Relaxed structures: Fm-3m ScAs(100) on R3c BiFeO3(11-20)

6 cells of ScAs(100) on 2 of BiFeO3(11-20), with [011] along [2-201]; the film is strained by +1.9% and −3.7% in the plane and +0.6% along its normal. The learned potential PET-MAD placed the film on the substrate, for up to three pairs of terminations. DFT then relaxed up to 6 Å on each side of the interface, with the rest of the substrate held and the rest of the film rigid, and the same atoms of each slab alone.

The interface (30 As, 28 Bi, 28 Fe, 84 O and 30 Sc atoms), relaxed in r2SCAN+rVV10:
200
Lattice="0.056 7.88 0 -11.1723 0 0 0 0 46.08" pbc="T T F"
O -9.65 2.334 6.984
O -4.064 2.334 6.984
O -7.507 6.381 7.142
O -1.921 6.381 7.142
O -10.637 4.787 7.458
O -5.051 4.787 7.458
Bi -8.717 4.112 7.83
Bi -3.131 4.112 7.83
Fe -5.915 6.23 8.044
Fe -0.329 6.23 8.044
Bi -8.552 0.006 8.273
Bi -2.966 0.006 8.273
O -10.904 0.144 8.264
O -5.317 0.144 8.264
Fe -10.876 2.053 8.27
Fe -5.29 2.053 8.27
O -6.657 2.692 9.309
O -1.071 2.692 9.309
O -9.158 6.145 9.407
O -3.572 6.145 9.407
O -9.51 2.656 9.633
O -3.924 2.656 9.633
O -6.375 6.052 9.872
O -0.789 6.052 9.872
O -7.8 0.372 10.51
O -2.214 0.372 10.51
Fe -8.06 2.246 10.861
Fe -2.474 2.246 10.861
Bi -11.107 3.957 10.888
Bi -5.521 3.957 10.888
Fe -8.057 6.069 10.915
Fe -2.471 6.069 10.915
Bi -11.111 7.845 10.927
Bi -5.524 7.845 10.927
O -7.8 4.194 11.277
O -2.214 4.194 11.277
O -6.263 2.113 12.009
O -0.676 2.113 12.009
O -9.415 6.564 12.21
O -3.829 6.564 12.21
O -6.623 6.59 12.392
O -1.037 6.59 12.392
O -9.062 2.106 12.538
O -3.476 2.106 12.538
O -10.563 4.245 13.279
O -4.977 4.245 13.279
Bi -8.34 0.027 13.663
Bi -2.754 0.027 13.663
Fe -10.839 2.194 13.663
Fe -5.253 2.194 13.663
Bi -8.312 3.967 13.663
Bi -2.726 3.967 13.663
Fe -10.811 6.134 13.663
Fe -5.225 6.134 13.663
O -10.591 0.304 14.046
O -5.005 0.304 14.046
O -9.034 6.046 14.787
O -3.448 6.046 14.787
O -6.651 2.65 14.933
O -1.065 2.65 14.933
O -9.444 2.65 15.171
O -3.858 2.65 15.171
O -6.242 6.046 15.317
O -0.655 6.046 15.317
O -7.798 0.304 16.058
O -2.212 0.304 16.058
Bi -11.133 0.027 16.442
Bi -5.547 0.027 16.442
Fe -8.046 2.194 16.442
Fe -2.46 2.194 16.442
Bi -11.105 3.967 16.442
Bi -5.519 3.967 16.442
Fe -8.018 6.134 16.442
Fe -2.432 6.134 16.442
O -7.77 4.245 16.826
O -2.184 4.245 16.826
O -6.269 2.106 17.566
O -0.683 2.106 17.566
O -9.416 6.59 17.713
O -3.83 6.59 17.713
O -6.623 6.59 17.95
O -1.037 6.59 17.95
O -9.062 2.106 18.096
O -3.476 2.106 18.096
O -10.563 4.245 18.837
O -4.977 4.245 18.837
Bi -8.34 0.027 19.221
Bi -2.754 0.027 19.221
Fe -10.839 2.194 19.221
Fe -5.253 2.194 19.221
Bi -8.312 3.967 19.221
Bi -2.726 3.967 19.221
Fe -10.811 6.134 19.221
Fe -5.225 6.134 19.221
O -10.591 0.304 19.604
O -5.005 0.304 19.604
O -9.034 6.046 20.345
O -3.448 6.046 20.345
O -6.624 2.622 20.542
O -1.047 2.732 20.478
O -9.438 2.659 20.743
O -3.839 2.664 20.725
O -6.235 6.023 20.923
O -0.668 6.023 20.855
O -2.194 0.339 21.484
O -7.822 0.299 21.604
Bi -0.032 0.099 21.862
Bi -5.587 0.105 21.968
Fe -2.472 2.212 22.013
Bi -5.568 3.931 22.002
Bi -11.113 3.981 21.964
Fe -8.009 6.104 22.015
Fe -8.111 2.202 22.13
Fe -2.505 6.172 22.068
O -7.736 4.229 22.429
O -2.154 4.279 22.477
O -0.661 2.116 22.971
O -6.279 2.021 23.233
O -3.968 6.553 23.213
O -9.318 6.423 23.412
O -1.185 6.791 23.424
O -6.6 6.823 23.589
O -9.198 1.959 23.664
O -3.282 2.086 23.717
Fe -10.926 6.244 24.44
O -5.249 4.209 24.491
Fe -10.809 1.735 24.61
O -0.076 4.421 24.589
Fe -5.172 6.017 24.57
Bi -2.258 3.803 24.836
Fe -5.66 2.502 24.983
Bi -8.184 7.768 24.965
Bi -8.709 3.983 25.231
Bi -2.805 0.369 25.265
O -10.531 7.815 25.289
O -1.122 2.132 25.795
O -7.338 2.412 25.945
O -7.726 5.911 25.986
O -4.153 6.565 25.998
O -4.255 1.824 26.066
Sc -0.443 2.185 27.781
As -9.697 4.13 27.904
Sc -7.728 2.19 27.992
As -2.201 4.23 28.007
Sc -7.747 6.109 28.009
Sc -4.098 6.157 27.968
As -2.208 0.185 28.104
As -9.649 0.25 28.059
Sc -4.127 2.18 28.054
As -5.879 4.171 28.142
As -6.008 0.208 28.172
Sc -0.294 6.168 28.206
Sc -9.653 0.248 30.795
Sc -5.951 0.205 30.823
Sc -2.236 0.236 30.834
As -7.794 2.204 30.834
As -0.347 2.198 30.773
Sc -9.621 4.131 30.815
Sc -2.2 4.15 30.783
Sc -5.916 4.173 30.813
As -0.303 6.124 30.832
As -4.063 2.186 30.851
As -7.787 6.113 30.851
As -4.031 6.138 30.851
As -9.67 0.22 33.565
As -5.946 0.22 33.565
As -2.222 0.22 33.565
Sc -7.794 2.191 33.565
Sc -4.07 2.191 33.565
Sc -0.346 2.191 33.565
As -9.642 4.16 33.565
As -5.918 4.16 33.565
As -2.194 4.16 33.565
Sc -7.766 6.13 33.565
Sc -4.042 6.13 33.565
Sc -0.318 6.13 33.565
Sc -9.67 0.221 36.311
Sc -5.946 0.221 36.311
Sc -2.222 0.221 36.311
As -7.795 2.191 36.29
As -4.071 2.191 36.29
As -0.347 2.191 36.29
Sc -9.642 4.161 36.311
Sc -5.918 4.161 36.311
Sc -2.194 4.161 36.311
As -7.767 6.131 36.29
As -4.043 6.131 36.29
As -0.319 6.131 36.29
Sc -7.796 2.195 38.937
Sc -4.072 2.195 38.937
Sc -0.348 2.195 38.937
Sc -7.768 6.135 38.937
Sc -4.044 6.135 38.937
Sc -0.32 6.135 38.937
As -9.668 0.222 39.127
As -5.944 0.222 39.127
As -2.22 0.222 39.127
As -9.64 4.162 39.127
As -5.916 4.162 39.127
As -2.192 4.162 39.127

The strained slab of Fm-3m ScAs(100) alone (30 As and 30 Sc atoms), relaxed in r2SCAN+rVV10:
60
Lattice="0.056 7.88 0 -11.1723 0 0 0 0 25.6" pbc="T T F"
As -9.675 0.219 7.232
As -5.951 0.219 7.232
As -2.227 0.219 7.232
As -9.647 4.159 7.232
As -5.923 4.159 7.232
As -2.199 4.159 7.232
Sc -7.799 2.189 7.426
Sc -4.075 2.189 7.426
Sc -0.35 2.189 7.426
Sc -7.771 6.129 7.426
Sc -4.047 6.129 7.426
Sc -0.323 6.129 7.426
Sc -9.675 0.218 10.038
Sc -5.951 0.218 10.038
Sc -2.227 0.218 10.038
Sc -9.647 4.158 10.038
Sc -5.923 4.158 10.038
Sc -2.199 4.158 10.038
As -7.799 2.188 10.082
As -4.075 2.188 10.082
As -0.351 2.188 10.082
As -7.771 6.128 10.082
As -4.047 6.128 10.081
As -0.323 6.128 10.081
As -9.675 0.217 12.801
As -5.951 0.217 12.801
As -2.227 0.217 12.801
Sc -7.799 2.187 12.801
Sc -4.075 2.187 12.801
Sc -0.35 2.187 12.801
As -9.647 4.157 12.801
As -5.923 4.157 12.801
As -2.199 4.157 12.801
Sc -7.771 6.127 12.801
Sc -4.047 6.127 12.801
Sc -0.322 6.127 12.801
Sc -9.675 0.218 15.547
Sc -5.951 0.218 15.547
Sc -2.227 0.218 15.547
As -7.799 2.188 15.526
As -4.075 2.188 15.526
As -0.351 2.188 15.526
Sc -9.647 4.158 15.547
Sc -5.923 4.158 15.547
Sc -2.199 4.158 15.547
As -7.771 6.128 15.526
As -4.047 6.128 15.526
As -0.323 6.128 15.526
Sc -7.801 2.192 18.172
Sc -4.077 2.192 18.172
Sc -0.352 2.192 18.172
Sc -7.773 6.132 18.172
Sc -4.048 6.132 18.172
Sc -0.324 6.132 18.172
As -9.673 0.219 18.362
As -5.949 0.219 18.362
As -2.225 0.219 18.362
As -9.645 4.159 18.362
As -5.921 4.159 18.362
As -2.197 4.159 18.362

The interface (30 As, 28 Bi, 28 Fe, 84 O and 30 Sc atoms), relaxed in r2SCAN+rVV10:
200
Lattice="0.056 7.88 0 -11.1723 0 0 0 0 46.08" pbc="T T F"
O -6.26 6.392 6.918
O -0.674 6.392 6.918
O -7.109 2.025 7.088
O -1.523 2.025 7.088
O -10.491 3.94 7.562
O -4.905 3.94 7.562
Bi -7.514 0.005 7.802
Bi -1.927 0.005 7.802
Bi -8.274 3.822 8.034
Bi -2.688 3.822 8.034
Fe -11.129 2.312 8.23
Fe -5.543 2.312 8.23
Fe -10.809 5.732 8.234
Fe -5.223 5.732 8.234
O -11.122 0.487 8.574
O -5.535 0.487 8.574
O -9.167 5.811 9.165
O -3.581 5.811 9.165
O -9.371 2.571 9.45
O -3.785 2.571 9.45
O -6.749 2.894 9.565
O -1.163 2.894 9.565
O -6.351 5.988 9.779
O -0.765 5.988 9.779
O -7.795 0.286 10.46
O -2.209 0.286 10.46
Fe -8.124 6.154 10.793
Fe -2.538 6.154 10.793
Bi -5.597 0.065 10.901
Bi -0.011 0.065 10.901
Fe -8.106 2.179 10.858
Fe -2.519 2.179 10.858
Bi -5.608 4.093 11.034
Bi -0.022 4.093 11.034
O -7.819 4.306 11.36
O -2.233 4.306 11.36
O -6.301 2.115 12.042
O -0.715 2.115 12.042
O -9.414 6.572 12.159
O -3.828 6.572 12.159
O -6.623 6.59 12.386
O -1.037 6.59 12.386
O -9.062 2.106 12.533
O -3.476 2.106 12.533
O -10.563 4.245 13.273
O -4.977 4.245 13.273
Bi -8.34 0.027 13.657
Bi -2.754 0.027 13.657
Fe -10.839 2.194 13.657
Fe -5.253 2.194 13.657
Bi -8.312 3.967 13.657
Bi -2.726 3.967 13.657
Fe -10.811 6.134 13.657
Fe -5.225 6.134 13.657
O -10.591 0.304 14.041
O -5.005 0.304 14.041
O -9.034 6.046 14.781
O -3.448 6.046 14.781
O -6.651 2.65 14.928
O -1.065 2.65 14.928
O -9.444 2.65 15.165
O -3.858 2.65 15.165
O -6.242 6.046 15.312
O -0.655 6.046 15.312
O -7.798 0.304 16.052
O -2.212 0.304 16.052
Bi -11.133 0.027 16.436
Bi -5.547 0.027 16.436
Fe -8.046 2.194 16.436
Fe -2.46 2.194 16.436
Bi -11.105 3.967 16.436
Bi -5.519 3.967 16.436
Fe -8.018 6.134 16.436
Fe -2.432 6.134 16.436
O -7.77 4.245 16.82
O -2.184 4.245 16.82
O -6.269 2.106 17.56
O -0.683 2.106 17.56
O -9.416 6.59 17.707
O -3.83 6.59 17.707
O -6.623 6.59 17.944
O -1.037 6.59 17.944
O -9.062 2.106 18.091
O -3.476 2.106 18.091
O -10.563 4.245 18.831
O -4.977 4.245 18.831
Bi -8.34 0.027 19.215
Bi -2.754 0.027 19.215
Fe -10.839 2.194 19.215
Fe -5.253 2.194 19.215
Bi -8.312 3.967 19.215
Bi -2.726 3.967 19.215
Fe -10.811 6.134 19.215
Fe -5.225 6.134 19.215
O -10.591 0.304 19.599
O -5.005 0.304 19.599
O -9.034 6.046 20.339
O -3.448 6.046 20.339
O -6.653 2.58 20.453
O -1.032 2.702 20.483
O -9.43 2.631 20.743
O -3.811 2.617 20.744
O -0.68 5.983 20.799
O -6.308 6.076 20.797
O -2.11 0.313 21.567
O -7.826 0.326 21.659
Bi -11.099 0.096 21.912
Bi -5.646 0.115 21.852
Bi -5.533 4.033 21.904
Fe -2.409 2.229 22.023
Bi -11.083 4.046 21.96
Fe -2.37 6.133 22.012
Fe -8.078 2.29 22.085
Fe -8.029 6.074 22.05
O -7.712 4.218 22.295
O -2.065 4.219 22.408
O -0.544 2.021 22.987
O -6.226 2.053 22.996
O -0.855 6.618 23.314
O -6.558 6.617 23.377
O -3.429 6.303 23.561
O -9.208 6.375 23.604
O -8.975 2.052 23.837
O -3.238 2.149 23.756
O -5.212 4.212 24.191
Fe -4.996 2.095 24.436
O -11.082 4.191 24.471
Fe -5.058 6.294 24.46
Bi -8.318 0.16 24.734
Fe -10.817 2.161 24.668
Fe -10.876 6.175 24.696
O -4.771 0.267 24.859
Bi -2.168 4.127 24.956
Bi -2.519 0.177 25.062
O -10.456 0.251 25.084
Bi -7.072 4.185 25.461
O -1.242 2.244 25.854
O -1.262 6.103 25.923
O -5.933 2.468 26.039
O -5.873 5.869 26.102
As -3.372 0.225 27.867
Sc -5.313 2.19 27.945
Sc -1.418 2.209 27.906
As -3.348 4.147 27.895
Sc -1.399 6.107 27.947
As -10.688 4.158 28.046
Sc -5.265 6.12 27.987
As -7.197 0.215 28.086
As -10.787 0.217 28.167
As -7.184 4.154 28.291
Sc -8.992 2.146 28.413
Sc -8.962 6.166 28.417
Sc -3.336 0.22 30.819
As -5.183 2.177 30.822
As -1.49 2.191 30.829
Sc -3.314 4.152 30.772
As -5.152 6.135 30.834
As -1.466 6.12 30.839
Sc -10.846 0.217 30.903
Sc -7.048 0.218 30.883
Sc -10.811 4.155 30.873
Sc -7.015 4.156 30.945
As -8.929 2.187 30.983
As -8.901 6.127 30.985
As -10.801 0.216 33.625
As -7.077 0.216 33.625
As -3.352 0.216 33.625
Sc -8.925 2.186 33.625
Sc -5.201 2.186 33.625
Sc -1.476 2.186 33.625
As -10.773 4.156 33.625
As -7.049 4.156 33.625
As -3.325 4.156 33.625
Sc -8.897 6.126 33.625
Sc -5.173 6.126 33.625
Sc -1.448 6.126 33.625
As -8.925 2.187 36.35
As -5.201 2.187 36.35
As -1.477 2.187 36.35
As -8.897 6.127 36.35
As -5.173 6.127 36.35
As -1.449 6.127 36.35
Sc -10.801 0.217 36.371
Sc -7.077 0.217 36.371
Sc -3.353 0.217 36.371
Sc -10.773 4.157 36.371
Sc -7.049 4.157 36.371
Sc -3.325 4.157 36.371
Sc -8.927 2.191 38.996
Sc -5.202 2.191 38.996
Sc -1.478 2.191 38.996
Sc -8.899 6.131 38.996
Sc -5.175 6.131 38.996
Sc -1.45 6.131 38.996
As -10.799 0.218 39.187
As -7.075 0.218 39.187
As -3.351 0.218 39.187
As -10.771 4.158 39.187
As -7.047 4.158 39.187
As -3.323 4.158 39.187

The interface (30 As, 28 Bi, 28 Fe, 84 O and 30 Sc atoms), relaxed in r2SCAN+rVV10:
200
Lattice="0.056 7.88 0 -11.1723 0 0 0 0 46.08" pbc="T T F"
O -9.936 6.651 6.798
O -4.35 6.651 6.798
O -9.219 2.045 7.154
O -3.633 2.045 7.154
Bi -8.662 0.028 7.798
Bi -3.075 0.028 7.798
O -10.616 4.12 7.801
O -5.03 4.12 7.801
Bi -8.365 3.88 8.052
Bi -2.779 3.88 8.052
Fe -10.698 5.918 8.29
Fe -5.112 5.918 8.29
Fe -10.722 2.299 8.414
Fe -5.136 2.299 8.414
O -10.581 0.458 8.725
O -4.995 0.458 8.725
O -9.041 5.901 9.297
O -3.455 5.901 9.297
O -6.712 2.699 9.394
O -1.126 2.699 9.394
O -9.352 2.822 9.721
O -3.765 2.822 9.721
O -6.271 6.094 9.735
O -0.684 6.094 9.735
O -7.799 0.312 10.559
O -2.213 0.312 10.559
Bi -11.166 0.077 10.94
Bi -5.58 0.077 10.94
Fe -8.009 2.195 10.921
Fe -2.423 2.195 10.921
Fe -8.045 6.19 10.882
Fe -2.459 6.19 10.882
Bi -5.56 4.102 11.02
Bi 0.026 4.102 11.02
O -7.74 4.306 11.338
O -2.154 4.306 11.338
O -6.288 2.174 12.043
O -0.702 2.174 12.043
O -9.415 6.551 12.205
O -3.829 6.551 12.205
O -6.623 6.59 12.405
O -1.037 6.59 12.405
O -9.062 2.106 12.552
O -3.476 2.106 12.552
O -10.563 4.245 13.292
O -4.977 4.245 13.292
Bi -8.34 0.027 13.676
Bi -2.754 0.027 13.676
Fe -10.839 2.194 13.676
Fe -5.253 2.194 13.676
Bi -8.312 3.967 13.676
Bi -2.726 3.967 13.676
Fe -10.811 6.134 13.676
Fe -5.225 6.134 13.676
O -10.591 0.304 14.06
O -5.005 0.304 14.06
O -9.034 6.046 14.8
O -3.448 6.046 14.8
O -6.651 2.65 14.947
O -1.065 2.65 14.947
O -9.444 2.65 15.184
O -3.858 2.65 15.184
O -6.242 6.046 15.331
O -0.655 6.046 15.331
O -7.798 0.304 16.071
O -2.212 0.304 16.071
Bi -11.133 0.027 16.455
Bi -5.547 0.027 16.455
Fe -8.046 2.194 16.455
Fe -2.46 2.194 16.455
Bi -11.105 3.967 16.455
Bi -5.519 3.967 16.455
Fe -8.018 6.134 16.455
Fe -2.432 6.134 16.455
O -7.77 4.245 16.839
O -2.184 4.245 16.839
O -6.269 2.106 17.579
O -0.683 2.106 17.579
O -9.416 6.59 17.726
O -3.83 6.59 17.726
O -6.623 6.59 17.963
O -1.037 6.59 17.963
O -9.062 2.106 18.11
O -3.476 2.106 18.11
O -10.563 4.245 18.85
O -4.977 4.245 18.85
Bi -8.34 0.027 19.234
Bi -2.754 0.027 19.234
Fe -10.839 2.194 19.234
Fe -5.253 2.194 19.234
Bi -8.312 3.967 19.234
Bi -2.726 3.967 19.234
Fe -10.811 6.134 19.234
Fe -5.225 6.134 19.234
O -10.591 0.304 19.618
O -5.005 0.304 19.618
O -1.086 2.625 20.433
O -9.034 6.046 20.358
O -3.448 6.046 20.358
O -6.606 2.573 20.571
O -9.406 2.589 20.71
O -3.881 2.691 20.731
O -0.672 6.04 20.861
O -6.269 6.139 20.9
O -2.201 0.316 21.505
Bi -0.079 0.086 21.894
Bi -5.519 0.007 22.043
Fe -2.49 2.244 22.008
Bi 0.012 4.031 21.959
Fe -7.994 6.04 22.019
Fe -2.471 6.101 22.038
O -7.867 0.309 22.06
Fe -8.063 2.315 22.064
Bi -5.514 3.937 22.052
O -7.73 4.22 22.266
O -2.152 4.232 22.33
O -0.731 2.066 22.985
O -3.957 6.457 23.115
O -6.259 2.194 23.272
O -9.292 6.351 23.424
O -3.482 1.911 23.526
O -1.218 6.662 23.48
O -6.57 6.481 23.622
O -9.055 2.153 23.719
O -10.879 4.251 24.247
Bi -8.314 0.15 24.415
Fe -10.817 2.084 24.497
Fe -10.915 6.266 24.512
O -4.756 4.193 24.648
Fe -5.014 6.157 24.647
Fe -4.964 2.188 24.651
O -10.571 0.262 24.776
O -4.933 0.269 25.07
Bi -2.74 0.276 25.243
Bi -2.578 4.153 25.344
Bi -9.031 4.186 25.615
O -3.437 6.108 26.011
O -3.482 2.288 26.14
O -10.371 2.634 26.239
O -10.259 5.845 26.23
As -1.52 0.26 28.05
As -1.509 4.216 28.117
Sc -10.719 6.187 28.146
Sc -3.406 6.165 28.13
As -8.886 0.274 28.212
Sc -10.764 2.23 28.157
Sc -3.435 2.247 28.195
As -5.308 4.213 28.197
As -5.282 0.263 28.271
As -8.829 4.204 28.432
Sc -7.053 2.196 28.536
Sc -7.025 6.221 28.536
Sc -9.018 0.266 31.023
Sc -5.23 0.264 31.046
Sc -1.554 0.26 30.964
As -10.859 2.233 30.992
As -3.38 2.238 31.012
Sc -5.21 4.209 31.027
Sc -1.529 4.209 30.973
As -10.827 6.177 30.992
As -3.353 6.173 30.992
As -7.11 2.233 31.119
Sc -8.993 4.204 31.095
As -7.085 6.178 31.119
As -8.993 0.265 33.777
As -5.269 0.265 33.777
As -1.545 0.265 33.777
Sc -10.841 2.235 33.777
Sc -7.117 2.235 33.777
Sc -3.393 2.235 33.777
As -8.965 4.205 33.777
As -5.241 4.205 33.777
As -1.517 4.205 33.777
Sc -10.813 6.175 33.777
Sc -7.089 6.175 33.777
Sc -3.365 6.175 33.777
Sc -8.993 0.266 36.523
Sc -5.269 0.266 36.523
Sc -1.545 0.266 36.523
As -10.842 2.236 36.502
As -7.118 2.236 36.502
As -3.394 2.236 36.502
Sc -8.965 4.206 36.523
Sc -5.241 4.206 36.523
Sc -1.517 4.206 36.523
As -10.814 6.176 36.502
As -7.09 6.176 36.502
As -3.366 6.176 36.502
Sc -10.843 2.24 39.148
Sc -7.119 2.24 39.148
Sc -3.395 2.24 39.148
Sc -10.815 6.18 39.148
Sc -7.091 6.18 39.148
Sc -3.367 6.18 39.148
As -8.991 0.267 39.339
As -5.267 0.267 39.339
As -1.543 0.267 39.339
As -8.963 4.207 39.339
As -5.239 4.207 39.339
As -1.515 4.207 39.339
